Relaxed point defects in K3SmSb2O6 (P-3m1)

Each is one defect in a periodic cell, named by the atoms that it adds and removes. Nearby atoms may have rearranged, and its site needn't be the most stable one. Unless it was free, the lattice is the bulk crystal's, which may come from another functional.

K in place of one Sm atom (K37O72Sb24Sm11, charge -2), relaxed in r2SCAN:
144
Lattice="12.2376 0 -7.1278 -6.1188 10.5981 -7.1278 6.1188 10.5981 7.1278" pbc="T T T"
K 6.12 10.598 -14.145
Sm 9.179 5.295 -10.688
K 6.116 10.595 -10.693
K 6.126 7.297 -9.71
K 3.253 12.243 -9.713
K 8.969 12.248 -9.712
O 9.264 7.098 -9.295
O 1.526 9.639 -9.299
O 7.575 15.071 -9.297
O 4.406 9.577 -9.051
O 7.848 9.608 -9.051
O 6.112 12.588 -9.05
Sb 2.905 8.738 -8.26
Sb 9.336 8.745 -8.26
Sb 6.115 14.308 -8.259
K 6.119 10.594 -7.24
K 9.177 5.299 -7.128
K 0.003 10.6 -7.129
K 9.178 15.893 -7.127
Sb 9.021 1.854 -5.998
Sb -2.907 12.455 -5.996
Sb 12.238 17.481 -5.996
Sb -0.004 7.06 -5.915
Sb 6.104 7.069 -5.923
Sb 12.242 7.065 -5.914
Sb 9.178 12.348 -5.923
Sb 3.072 12.371 -5.924
Sb 6.116 17.667 -5.914
O 10.509 0.991 -5.207
O -4.389 11.586 -5.201
O 12.229 19.205 -5.213
O 7.626 0.976 -4.963
O 3.044 3.448 -4.952
O 9.093 3.5 -4.96
O -1.447 6.197 -4.958
O 1.453 6.217 -4.953
O 4.654 6.218 -4.958
O 10.778 6.24 -4.96
O 13.71 6.248 -4.957
O 7.565 6.257 -4.953
O 0.011 8.742 -4.962
O 12.244 8.75 -4.954
O 1.639 11.509 -4.956
O 4.529 11.549 -4.951
O 7.738 11.496 -4.951
O 10.64 11.52 -4.956
O 13.844 11.51 -4.953
O -1.506 11.584 -4.963
O 9.149 14.019 -4.953
O -2.984 14.103 -4.963
O 3.058 14.051 -4.957
O 10.784 16.715 -4.951
O 13.704 16.731 -4.959
O 1.463 16.832 -4.952
O 4.656 16.827 -4.955
O 7.564 16.811 -4.961
O 6.093 19.347 -4.956
O 6.088 8.742 -4.95
K 6.118 3.533 -4.581
K 3.053 8.837 -4.597
K 9.175 8.823 -4.596
K -0.001 14.127 -4.58
K 6.124 14.128 -4.596
K 12.232 14.13 -4.578
K 12.231 3.298 -4.545
K -3.262 8.945 -4.543
K 9.385 19.539 -4.547
Sm 6.116 0.001 -3.561
Sm 3.057 5.298 -3.562
Sm 9.177 5.302 -3.568
Sm 0.004 10.597 -3.57
Sm 6.118 10.597 -3.589
Sm 12.237 10.597 -3.563
Sm 3.059 15.896 -3.564
Sm 9.173 15.892 -3.566
K 3.064 1.76 -2.532
K -0.001 7.065 -2.549
K 6.126 7.064 -2.543
K 12.238 7.063 -2.548
K 3.056 12.355 -2.544
K 9.172 12.367 -2.543
K 15.298 12.37 -2.532
K -0.009 17.659 -2.531
K 6.119 17.663 -2.548
O 6.103 1.857 -2.17
O -1.45 4.337 -2.174
O 1.46 4.377 -2.169
O 4.663 4.382 -2.176
O 7.565 4.399 -2.17
O 10.775 4.478 -2.166
O 3.072 7.148 -2.175
O 9.149 7.175 -2.176
O 15.323 7.173 -2.174
O -1.508 9.623 -2.168
O 1.64 9.684 -2.178
O 4.54 9.661 -2.171
O 7.718 9.696 -2.173
O 10.629 9.684 -2.174
O 13.834 9.674 -2.171
O 0.03 12.443 -2.17
O 6.096 12.431 -2.172
O 12.228 12.447 -2.174
O 7.566 14.929 -2.175
O 10.761 14.95 -2.167
O -1.445 14.979 -2.171
O 1.463 14.966 -2.173
O 4.654 14.96 -2.176
O 13.694 14.957 -2.169
O 3.061 17.741 -2.171
O 9.07 17.687 -2.165
O 4.486 20.279 -2.172
Sb 0.011 3.525 -1.204
Sb 6.12 3.537 -1.215
Sb 3.078 8.83 -1.218
Sb 9.169 8.849 -1.218
Sb 15.296 8.844 -1.205
Sb 0.002 14.125 -1.215
Sb 6.106 14.112 -1.218
Sb 12.231 14.131 -1.213
Sb 3.049 19.422 -1.205
K 3.065 5.321 0.009
K 9.161 5.317 -0.01
K 0.024 10.602 -0.011
K 6.117 10.595 0
K 12.213 10.592 0.009
K 3.075 15.88 0.01
K 9.165 15.871 -0.008
Sb 6.129 7.08 1.218
Sb 3.067 12.346 1.218
Sb 9.158 12.365 1.217
O 4.67 6.259 2.173
O 6.136 8.76 2.174
O 4.517 11.499 2.174
O 7.697 11.531 2.17
O 10.596 11.511 2.177
O 3.084 14.02 2.175
K 3.062 8.823 2.543
K 9.181 8.838 2.543
K 6.11 14.129 2.543
Sm 3.06 5.3 3.567
Sm 6.119 10.597 3.588
O 7.712 9.647 4.948
O 6.147 12.451 4.949
O 4.5 9.695 4.95

One K vacancy (K35O72Sb24Sm12, charge -1), relaxed in r2SCAN:
143
Lattice="12.2376 0 -7.1278 -6.1188 10.5981 -7.1278 6.1188 10.5981 7.1278" pbc="T T T"
O 6.113 8.674 -11.912
O 4.459 11.566 -11.914
O 7.792 11.552 -11.91
Sm 0.002 10.597 -10.691
Sm 6.121 10.597 -10.715
K 6.126 7.067 -9.63
K 3.06 12.359 -9.631
K 9.177 12.368 -9.629
O 9.18 7.149 -9.303
O 1.605 9.672 -9.304
O 4.521 9.676 -9.254
O 7.718 9.672 -9.253
O 6.122 12.443 -9.254
O 7.577 14.971 -9.302
Sb 3.054 8.828 -8.336
Sb 9.188 8.826 -8.335
Sb 6.12 14.138 -8.337
K 3.061 5.298 -7.126
K 9.184 5.292 -7.129
K -0.005 10.597 -7.129
K 6.12 10.597 -7.133
K 3.062 15.896 -7.127
K 9.183 15.902 -7.128
Sb 9.206 1.75 -5.883
Sb -0.001 7.066 -5.908
Sb 6.119 7.064 -5.905
Sb 12.238 7.061 -5.907
Sb -3.085 12.348 -5.881
Sb 3.06 12.364 -5.904
Sb 9.181 12.364 -5.904
Sb 6.123 17.664 -5.907
Sb 12.239 17.694 -5.881
O 7.703 0.931 -4.967
O 3.06 3.45 -4.953
O 9.152 3.462 -4.968
O -1.457 6.222 -4.955
O 1.459 6.227 -4.954
O 4.664 6.221 -4.95
O 10.783 6.22 -4.951
O 13.695 6.223 -4.953
O 12.234 8.745 -4.954
O -1.574 11.538 -4.968
O 13.839 11.521 -4.955
O -3.042 14.059 -4.966
O 1.461 16.82 -4.952
O 4.666 16.818 -4.955
O 10.781 16.792 -4.967
O 13.698 16.799 -4.966
O 6.12 19.345 -4.954
O 7.577 6.23 -4.945
O -0.002 8.746 -4.949
O 6.115 8.746 -4.948
O 1.608 11.518 -4.947
O 4.518 11.526 -4.947
O 7.725 11.519 -4.949
O 10.637 11.524 -4.948
O 3.058 14.045 -4.948
O 9.174 14.043 -4.944
O 7.578 16.824 -4.948
K 6.127 3.516 -4.602
K 12.243 3.482 -4.596
K 3.053 8.828 -4.598
K 9.186 8.825 -4.597
K -3.103 8.851 -4.595
K -0.016 14.131 -4.601
K 6.123 14.138 -4.597
K 12.25 14.144 -4.601
K 9.22 19.457 -4.595
Sm -3.058 5.299 -3.564
Sm 3.054 5.291 -3.56
Sm 9.182 5.289 -3.566
Sm -0.008 10.599 -3.565
Sm 6.12 10.598 -3.565
Sm 12.249 10.595 -3.559
Sm 3.057 15.905 -3.56
Sm 9.186 15.904 -3.565
K 3.021 1.737 -2.529
K -0.009 7.049 -2.525
K 6.118 7.057 -2.528
K 12.257 7.061 -2.524
K 15.343 12.343 -2.531
K 3.056 12.369 -2.527
K 9.189 12.366 -2.527
K -0.003 17.711 -2.53
K 6.115 17.679 -2.524
O 6.121 1.85 -2.173
O -1.459 4.396 -2.161
O 1.458 4.399 -2.159
O 4.662 4.37 -2.177
O 7.574 4.377 -2.17
O 10.78 4.373 -2.174
O 9.182 7.149 -2.177
O 15.277 7.133 -2.158
O 3.067 7.151 -2.18
O -1.599 9.674 -2.172
O 1.603 9.669 -2.177
O 4.516 9.675 -2.178
O 7.722 9.669 -2.18
O 10.633 9.676 -2.178
O 13.82 9.66 -2.16
O 0.007 12.449 -2.171
O 6.124 12.448 -2.179
O 12.243 12.448 -2.176
O -1.456 14.971 -2.173
O 1.457 14.974 -2.175
O 4.663 14.965 -2.181
O 7.576 14.974 -2.175
O 10.781 14.966 -2.171
O 13.697 14.972 -2.171
O 3.086 17.733 -2.159
O 9.181 17.745 -2.172
O 4.541 20.262 -2.158
Sb 0 3.501 -1.244
Sb 6.117 3.531 -1.219
Sb 3.061 8.831 -1.222
Sb 9.179 8.831 -1.222
Sb 15.326 8.844 -1.244
Sb 0.001 14.133 -1.218
Sb 6.12 14.13 -1.222
Sb 12.242 14.128 -1.218
Sb 3.036 19.446 -1.244
K 3.057 5.29 0.003
K 0.002 10.597 0.001
K 6.12 10.597 0.007
K 12.248 10.598 0.003
K 3.056 15.903 0.003
Sb 6.121 7.054 1.21
Sb 3.054 12.367 1.21
Sb 9.187 12.367 1.212
O 6.12 8.75 2.128
O 4.521 11.52 2.13
O 7.719 11.519 2.129
O 4.663 6.223 2.176
O 10.636 11.523 2.178
O 3.06 14.045 2.177
K 3.066 8.825 2.505
K 9.181 8.836 2.505
K 6.114 14.126 2.505
Sm 3.06 5.298 3.564
Sm 6.12 10.596 3.589
O 4.458 9.63 4.788
O 7.787 9.636 4.787
O 6.12 12.519 4.788
